Relaxed structures: amorphous As15Se51Te34

A learned potential made each cell by melting and quenching, and DFT then relaxed it at 0 K.

A cell of the glass, with its volume free (As14Se49Te33), relaxed in r2SCAN+rVV10:
96
Lattice="14.5957 0 0 0 14.5957 0 0 0 14.5957" pbc="T T T"
Te 8.731 6.066 0.033
Se 1.299 7.897 0.162
As 0.458 11.647 0.286
Se 13.016 6.178 0.432
Se 7.823 3.122 0.486
Se 0.294 14.016 0.511
Te 5.59 8.73 0.729
Se 8.897 1.064 0.958
Se 4.949 0.652 1.144
Te 11.623 4.18 1.28
Te 11.166 11.87 1.386
Se 3.826 12 1.686
Te 6.072 5.862 1.905
Se 7.921 9.386 1.916
Se 7.271 12.559 2.017
Te 3.078 3.382 2.09
Se 1.067 4.925 2.219
Se 10.025 5.922 2.312
Te 11.695 9.319 2.259
As 7.063 0.353 2.409
Te 12.931 14.283 2.637
Se 7.26 3.646 2.734
Te 3.938 9.617 2.72
Se 14.11 1.98 3.119
Se 9.412 12.712 3.091
Te 1.87 1.106 3.443
Se 0.69 11.387 3.66
Te 0.849 8.869 4.025
Se 3.941 3.935 4.538
Te 4.795 6.414 4.595
As 12.129 10.407 4.672
Se 10.872 3.444 4.843
Se 3.826 12.996 4.873
Se 11.523 14.294 4.922
Se 8.36 6.641 5.627
As 10.688 7.253 5.741
As 1.758 12.023 5.723
Se 13.608 8.878 5.823
Se 10.227 9.63 5.909
Te 1.141 4.081 5.957
Se 5.971 9.128 6.029
Se 0.583 14.145 5.957
Te 7.997 0.703 6.05
Te 8.633 3.344 6.064
As 12.456 2.289 6.365
Se 13.028 13.218 6.433
Te 2.611 6.944 6.833
As 2.848 2.289 6.94
Te 5.28 12.603 6.94
As 7.682 8.132 7.443
Se 13.697 4.062 7.547
Te 3.893 9.311 7.686
Se 10.694 6.388 8.026
Te 4.585 3.771 8.25
Te 9.814 14.555 8.152
Se 11.038 2.146 8.348
Se 4.785 0.078 8.364
Se 1.31 1.606 8.691
Se 6.336 6.792 8.944
Se 2.99 5.566 9.009
Te 12.973 6.882 9.028
Se 12.092 10.768 8.951
Te 14.398 11.854 9.054
As 2.497 14.049 9.092
Se 1.65 8.918 9.527
Se 7.293 12.017 9.46
Se 13.491 14.102 9.787
Se 8.211 4.01 9.935
Te 8.842 10.125 10.171
Te 12.151 8.928 10.697
As 7.908 6.299 10.76
As 5.195 11.951 10.774
Se 0.41 4.622 11.238
Te 1.994 2.473 11.344
Se 5.282 9.672 11.444
Se 2.67 14.143 11.425
Te 10.097 13.79 11.643
As 13.252 3.094 11.847
Te 2.603 9.507 11.752
Te 9.46 2.981 11.882
Se 11.427 4.654 11.863
Te 6.218 0.99 12.059
Te 14.294 14.213 12.313
Se 6.437 5.955 12.581
Te 9.832 11.161 12.56
Se 14.266 11.51 12.602
Se 14.581 8.675 12.952
Te 6.172 13.017 12.988
Se 11.779 14.568 13.326
Te 3.441 7.168 13.475
Se 2.557 2.114 13.974
As 5.021 2.352 14.018
Se 2.82 11.737 14.204
Se 13.811 2.773 14.266
As 0.408 4.961 14.434
Se 8.776 8.679 14.476

A cell of the glass, with its volume free (As16Se52Te34), relaxed in r2SCAN+rVV10:
102
Lattice="14.9375 0 0 0 14.9375 0 0 0 14.9375" pbc="T T T"
As 12.624 1.298 0.298
Se 14.58 2.666 0.396
Se 4.537 7.864 0.497
Se 11.147 3.204 0.802
Te 0.512 13.203 0.84
Se 6.18 1.472 0.92
Se 6.923 10.347 0.965
Te 1.43 5.613 1.105
Te 13.438 9.548 1.274
Se 12.548 4.98 1.465
As 3.899 1.57 1.638
Se 8.385 6.662 1.554
Se 1.087 9.46 1.92
Se 4.874 5.279 2.069
Se 10.344 10.181 2.137
Se 4.219 9.515 2.369
Se 11.895 13.302 2.644
Se 12.703 0.549 2.651
Se 7.105 13.198 2.722
Se 8.269 3.583 2.82
Te 14.113 11.799 2.866
Te 8.912 0.023 3.14
Te 10.142 7.65 3.075
As 6.881 1.693 3.238
Te 0.831 14.661 3.218
Se 4.096 3.388 3.285
As 6.984 5.657 3.288
Te 0.847 7.28 3.278
Se 2.872 13.032 3.689
Se 0.887 4.199 4.279
Te 5.444 8.435 4.289
Se 7.609 9.796 4.395
Se 11.979 10.223 4.995
Te 6.672 12.106 5.007
Te 9.595 4.811 5.444
Se 12.918 6.327 5.415
Se 4.255 0.923 5.69
Te 13.831 3.679 5.686
Te 2.959 5.473 5.865
Se 13.313 14.606 5.942
Se 0.155 1.163 6.011
Te 10.667 2.265 5.985
Te 2.699 10.104 6.006
Te 3.291 13.53 6.129
Te 13.864 9.075 6.403
As 10.466 11.482 6.449
Te 0.429 11.446 6.848
Te 8.618 0.622 6.931
Se 6.388 3.483 6.922
Se 11.108 6.3 6.908
Se 5.299 5.492 7.282
Te 2.986 2.1 7.642
Se 6.502 8.391 7.558
As 1.079 5.445 7.741
Se 9.793 9.637 7.856
Se 6.208 10.685 7.913
Se 12.378 14.603 8.125
Se 3.086 8.751 8.192
Se 0.975 7.785 8.493
Te 12.033 12.095 8.473
As 5.434 2.029 8.649
As 8.319 11.092 9.1
Se 8.603 6.325 9.175
Se 9.047 0.206 9.403
Se 2.463 4.445 9.422
Te 12.389 4.95 9.894
As 6.718 7.669 9.894
Te 0.042 13.175 10.066
As 8.811 2.416 10.458
Se 5.355 3.57 10.462
Se 12.967 7.231 10.897
Se 7.819 9.603 10.889
Se 5.26 11.969 10.955
As 3.522 13.643 11.098
Se 13.963 3.656 11.397
Se 1.827 11.948 11.413
Te 9.24 5.519 11.528
Te 1.233 5.379 11.56
Te 3.444 7.507 11.561
As 11.161 8.373 12.02
Se 13.066 10.008 11.974
Te 13.97 14.889 11.968
Se 1.126 1.459 12.059
Te 6.774 2.124 12.08
Te 10.654 13.052 12.104
Se 10.511 1.999 12.157
Se 6.871 12.734 12.503
Se 7.433 6.802 12.904
Te 4.986 5.917 13.145
Se 3.93 14.517 13.313
Te 12.402 11.554 13.844
Se 9.195 1.447 14.001
As 5.658 9.496 14.037
As 12.662 5.624 14.078
Te 0.052 6.961 14.106
Se 3.886 11.125 14.196
Se 11.247 7.594 14.318
As 1.311 1.133 14.423
As 5.396 12.975 14.437
Te 9.343 13.706 14.453
Se 3.069 2.788 14.681
Te 9.264 10.492 14.781

A cell of the glass, with its volume free (As14Se49Te33), relaxed in r2SCAN+rVV10:
96
Lattice="14.4983 0 0 0 14.4983 0 0 0 14.4983" pbc="T T T"
Te 7.804 5.17 0.311
As 13.952 7.015 0.276
Se 8.945 11.789 0.275
Se 14.463 13.381 0.254
Se 5.205 2.331 0.441
Se 1.33 8.583 0.433
Te 13.019 3.339 0.819
Se 5.579 4.49 1.316
Se 3.437 12.371 1.384
Te 6.932 0.858 1.834
Te 12.653 14.447 1.788
Te 13.503 10.405 1.897
Te 10.518 3.687 2.073
Te 8.431 7.702 2.245
As 7.497 11.698 2.311
As 1.34 13.185 2.268
Se 13.257 6.523 2.529
Se 2.056 0.968 2.61
Te 11.393 12.062 2.852
Se 6.124 7.247 3.169
Se 2.385 4.42 3.305
Se 8.772 10.008 3.481
Se 8.555 13.472 3.454
Se 10.668 1.7 3.631
As 13.016 8.59 3.761
Te 4.323 12.231 3.785
Se 5.267 1.003 3.871
As 0.171 1.453 4.041
Se 3.807 9.789 4.36
Se 3.534 5.944 4.673
Se 0.699 8.183 4.815
Te 6.269 5.264 4.913
As 1.301 3.357 5.172
As 7.114 0.892 5.41
Se 13.729 4.552 5.373
Te 9.317 5.2 5.423
As 1.682 10.302 5.365
Se 12.255 11.594 5.363
Te 12.126 2.557 5.78
Se 0.445 14.345 5.878
As 9.887 8.796 6.282
Se 10.208 11.246 6.436
Se 6.178 13.431 6.539
Te 2.93 14.458 6.464
Se 10.143 0.513 6.771
Se 6.355 2.706 6.86
Te 6.367 8.999 6.979
Se 11.978 7.968 7.085
Te 5.447 6.486 7.527
Te 2.907 4.135 7.613
Te 2.212 9.346 7.789
Te 9.826 4.822 8.068
Te 13.27 9.994 8.146
Se 13.993 1.906 8.345
Se 8.559 8.984 8.298
Te 12.005 14.465 8.438
Se 7.416 13.432 8.542
Te 8.39 2.318 8.568
Te 3.049 1.55 8.733
Se 3.94 10.989 8.684
Se 0.51 12.464 9.082
Te 0.176 5.821 9.165
Te 11.131 11.297 9.439
As 2.867 12.9 9.765
Se 4.375 7.283 10.017
Se 13.869 3.497 10.095
Se 5.751 13.74 10.221
Te 7.345 4.524 10.257
Se 11.533 7.38 10.401
Te 3.357 5.067 10.51
Te 10.381 1.057 10.61
Se 13.84 13.47 10.868
Se 0.789 8.512 11.249
As 13.614 6.715 11.407
Se 8.804 12.483 11.442
Te 6.495 11.319 11.501
Se 5.306 3.648 11.584
Se 12.467 11.714 11.643
Te 1.73 1.978 11.8
As 10.814 3.718 12.032
As 9.88 7.08 12.126
Se 2.663 12.443 12.154
Te 8.481 2.374 12.568
Te 3.684 0.204 12.777
Se 6.755 6.878 12.872
Se 12.333 2.201 13.086
Se 0.294 9.793 13.109
Se 10.116 9.037 13.429
Se 4.543 9.605 13.449
As 7.856 13.514 13.448
Se 10.977 5.583 13.687
Te 7.441 9.514 13.669
Se 4.621 7.28 13.854
Te 1.656 5.601 14.095
Se 1.428 3.031 14.204
Se 9.421 0.658 14.317

A cell of the glass, with its volume free (As16Se53Te35), relaxed in r2SCAN+rVV10:
104
Lattice="14.872 0 0 0 14.872 0 0 0 14.872" pbc="T T T"
Te 13.982 8.865 0.048
As 6.002 3.807 0.314
As 2.313 14.275 0.304
Te 13.612 6.006 0.439
Se 8.531 10.169 0.357
Se 1.626 1.713 0.533
As 9.75 0.685 0.653
As 6.2 0.199 0.877
Te 9.644 7.551 1.147
Se 9.105 13.283 1.258
Se 6.203 6.903 1.41
Te 13.536 1.589 1.708
Te 2.376 11.171 1.713
Se 7.892 1.588 1.899
Se 10.108 5.024 1.911
Se 1.069 13.292 2.136
As 3.378 2.416 2.154
As 11.4 10.817 2.267
Se 11.051 1.463 2.538
Te 5.129 9.057 2.54
Se 12.979 9.042 2.575
Se 4.597 0.436 2.687
Se 12.765 12.79 2.801
Se 1.452 4.994 2.865
Se 2.795 6.971 3.278
Te 13.964 5.478 3.585
Te 7.597 10.111 3.575
Se 3.981 11.571 3.659
Se 5.48 4.527 4.033
As 10.76 13.524 3.953
As 9.678 5.289 4.279
Te 2.108 2.271 4.522
Se 10.346 11.069 4.496
Se 11.131 7.169 4.587
Se 7.152 13.635 4.607
Te 0.581 9.546 4.701
Te 14.112 0.651 4.937
Se 11.213 3.566 5.105
Te 3.931 6.085 5.443
Se 7.93 2.606 5.549
Se 3.072 0.157 5.659
As 5.53 2.858 5.814
Te 13.624 11.344 5.788
Se 11.953 14.407 5.908
Te 2.779 10.773 6.004
Se 14.56 4.595 6.106
Te 0.95 13.551 6.129
Te 8.469 0.217 6.225
Te 6.839 9.912 6.237
Te 5.742 12.498 6.633
Se 11.478 6.839 6.886
As 12.296 4.544 7.003
Te 0.714 7.164 7.312
Se 5.445 4.539 7.523
Te 9.01 11.641 7.871
Se 13.88 10.643 8.297
Se 5.213 0.894 8.368
As 0.699 1.7 8.545
Se 10.389 9.548 8.553
Te 1.367 9.633 8.658
Se 10.916 13.224 8.719
Se 13.479 0.404 8.753
Se 10.1 1.863 8.911
Se 3.841 7.709 8.936
As 9.609 4.259 8.997
Se 4.766 11.092 8.969
Te 4.023 3.008 9.307
Se 14.705 3.817 9.255
Te 2.011 5.734 9.368
Se 12.711 6.353 9.823
Se 8.977 8.17 9.826
Te 3.148 12.797 9.754
Te 6.895 0.126 10.065
Se 7.464 4.051 10.093
As 12.181 1.939 10.158
Se 1.067 0.569 10.656
Se 5.15 7.788 10.885
Te 12.828 8.715 10.977
Te 10.141 13.413 11.149
Te 10.965 4.921 11.177
Se 3.096 1.423 11.545
Te 4.835 13.928 11.767
Se 6.55 11.861 11.876
Se 11.621 0.469 12.025
As 3.739 9.415 12.035
Te 12.9 11.876 12.009
Te 0.398 4.461 12.062
Te 8.464 2.932 12.189
Te 8.891 9.096 12.226
Se 0.077 8.295 12.336
Se 14.137 2.241 12.863
Te 0.665 11.332 12.982
Se 5.338 10.573 13.415
Se 0.698 13.921 13.441
Te 11.054 7.804 13.557
Se 4.326 4.873 13.827
Se 8.06 4.587 14.007
As 5.363 7.053 13.987
Se 5.414 1.758 14.087
Se 3.226 8.196 14.078
As 9.54 12.032 14.119
Se 11.985 12.27 14.384
Se 0.973 5.18 14.524
Se 12.657 3.011 14.554

A cell of the glass, with its volume free (As14Se49Te33), relaxed in r2SCAN+rVV10:
96
Lattice="14.6043 0 0 0 14.6043 0 0 0 14.6043" pbc="T T T"
As 10.41 7.425 0.109
As 0.734 2.25 0.294
Se 14.37 7.219 0.311
Se 2.256 4.053 0.415
Te 10.978 2.209 0.863
Te 6.178 10.812 0.884
Se 3.706 7.259 1.127
As 7.041 7.046 1.64
Se 6.836 4.581 1.834
Te 13.68 9.325 1.782
Se 1.379 10.496 1.802
Se 14.23 13.85 1.859
Te 4.028 12.236 1.961
Se 10.659 12.342 1.998
Se 9.344 7.655 2.251
Se 14.247 2.552 2.502
Te 3.939 1.906 2.798
Se 14.55 4.829 3.004
Te 12.212 5.923 3.016
Te 6.429 0.483 3.161
Te 12.895 12.106 3.2
Se 10.18 1.929 3.262
Te 4.936 4.946 3.541
As 2.481 9.295 3.613
As 9.381 4.147 3.777
As 9.17 13.01 3.793
Te 6.315 7.389 4.133
Se 0.462 8.343 4.526
Se 8.85 10.698 4.611
Te 5.356 10.986 4.919
Se 3.257 2.241 5.246
Se 11.198 5.066 5.185
Se 10.898 13.781 5.212
Se 2.801 10.997 5.324
Se 7.958 3.015 5.38
Te 5.943 13.673 5.439
Se 14.332 0.591 5.624
As 2.108 0.208 5.892
Se 14.43 4.384 5.906
Te 2.252 5.252 6.044
Se 12.218 9.634 6.491
Se 1.547 7.644 6.573
Se 14.045 13.053 6.56
Se 5.626 5.247 7.141
As 7.952 4.532 7.217
Te 8.425 10.811 7.152
As 9.52 14.304 7.221
Se 10.901 1.609 7.808
Te 10.098 8.662 7.797
Se 14.002 9.978 7.977
Se 2.026 1 8.163
Se 13.995 3.967 8.212
Se 10.73 12.5 8.339
Se 4.414 12.652 8.375
Te 4.491 0.578 8.653
Se 7.418 2.759 8.802
Se 7.523 7.889 8.926
Te 12.99 13.811 8.917
Te 13.386 6.336 9.039
Se 3.778 3.693 9.585
As 5.525 5.401 9.569
Se 9.939 4.88 9.686
As 9.575 2.263 9.802
Se 13.453 11.325 9.832
Te 1.818 6.656 9.863
Se 4.34 7.473 9.861
Se 8.128 14.524 9.93
Se 7.141 11.243 10.478
Te 3.233 12.038 10.605
As 7.45 8.845 11.06
Te 11.902 5.366 11.177
Te 14.349 2.782 11.281
Te 9.708 13.188 11.391
Se 11.697 0.171 11.489
Te 1.418 9.105 11.477
Se 9.844 9.102 11.516
Se 1.832 1.368 11.726
As 3.626 3.093 11.946
Te 5.49 1.08 12.003
Te 7.718 5.436 11.96
As 5.491 12.157 12.058
Te 1.672 5.249 12.559
Te 13.684 8.105 12.637
Se 5.497 4.99 13.138
Se 1.384 11.429 13.193
Te 13.469 11.576 13.231
Te 3.804 7.116 13.311
Se 4.976 10.183 13.364
Se 13.472 3.243 13.684
Se 8.618 13.782 13.74
Se 9.338 9.357 13.813
Te 8.75 1.709 13.897
Se 9.313 5.317 13.969
Te 12.958 14.112 14.216
Te 3.282 13.698 14.355
Se 5.185 0.893 14.53

A cell of the glass, with its volume free (As16Se53Te35), relaxed in r2SCAN+rVV10:
104
Lattice="15.0028 0 0 0 15.0028 0 0 0 15.0028" pbc="T T T"
Se 8.006 8.452 0.091
Te 1.048 5.537 0.196
Te 9.078 10.733 0.257
Se 6.026 12.233 0.314
Se 11.596 10.098 0.39
Se 3.195 6.999 0.466
Se 3.38 3.235 0.619
Te 0.715 10.043 0.59
Te 13.257 3.034 0.686
Te 1.709 14.715 0.958
Se 10.577 6.685 1.089
Se 11.07 13.778 1.34
Te 10.545 2.8 1.394
As 7.619 13.509 1.601
Se 6.472 0.628 1.737
Se 6.778 5.797 1.745
Se 2.501 11.51 1.753
Se 14.448 14.388 2.048
As 8.478 7.423 2.227
Te 11.971 5.353 2.756
Se 13.266 7.805 3.018
As 3.04 9.777 3.327
Se 4.979 14.785 3.303
Te 7.294 4.17 3.715
Se 12.185 1.094 3.828
Se 1.834 6.722 3.92
Se 5.216 10.494 3.922
Te 1.144 4.29 3.969
As 14.59 0.7 4.077
Se 4.948 3.349 4.212
Te 10.831 9.437 4.155
Se 12.977 10.933 4.488
Se 9.071 11.154 4.825
Se 8.589 0.586 4.952
Te 14.914 8.074 4.956
Te 6.705 13.93 5.178
Se 7.071 7.856 5.334
Se 1.889 10.48 5.395
Te 12.039 13.074 5.505
Se 2.254 14.744 5.498
Se 9.841 5.539 5.646
Se 14.837 13.918 5.696
As 4.249 4.779 6.044
Te 4.111 11.966 6.088
Se 13.276 5.103 6.172
Te 11.505 1.466 6.267
Se 2.118 3.661 6.27
As 4.897 8.314 6.272
Se 7.943 2.419 6.39
As 7.674 5.959 6.681
As 5.711 1.561 6.94
Te 13.763 2.765 7.114
Te 9.182 10.55 7.321
As 11.379 6.004 7.471
Se 5.39 10.314 7.558
As 3.011 0.18 7.742
Se 5.093 3.634 8.025
Te 11.647 12.514 8.24
Te 7.676 12.85 8.229
Se 5.002 7.198 8.472
Te 1.792 9.718 8.549
Se 3.285 12.931 8.513
Te 2.418 7.064 8.626
Se 8.262 7.27 8.642
Te 13.421 9.288 8.802
Se 1.174 0.89 9.125
Te 11.159 3.885 9.102
Te 6.293 0.429 9.309
Se 12.787 14.632 9.312
Te 14.095 6.71 9.437
As 0.009 13.781 9.425
Se 8.576 1.74 9.534
Se 11.114 8.836 9.895
As 7.809 5.405 10.128
Te 8.93 12.444 10.71
Se 10.041 5.142 11.001
Se 8.352 10.033 10.993
Te 1.676 10.491 11.311
Se 9.285 1.085 11.662
Te 13.069 2.472 11.718
Se 14.898 4.192 11.752
Se 5.192 12.015 11.822
Se 0.325 13.614 11.822
Te 3.779 4.938 11.92
Te 13.727 11.552 11.946
Se 5.035 7.19 11.988
Te 13.159 6.402 12.125
Se 11.824 8.856 12.14
Se 4.492 1.94 12.154
Se 7.333 6.585 12.178
Se 2.006 8.122 12.236
Se 6.273 10.035 12.285
Se 11.609 12.893 12.812
Se 8.003 2.348 13.245
Te 3.871 14.734 13.231
As 6.247 13.586 13.338
Se 13.437 1.118 13.923
As 4.953 3.633 13.852
Te 9.376 4.199 14.314
As 2.84 9.04 14.341
Te 1.267 2.093 14.514
Te 14.121 7.402 14.661
As 12.461 12.304 14.956
Se 9.224 14.305 14.983
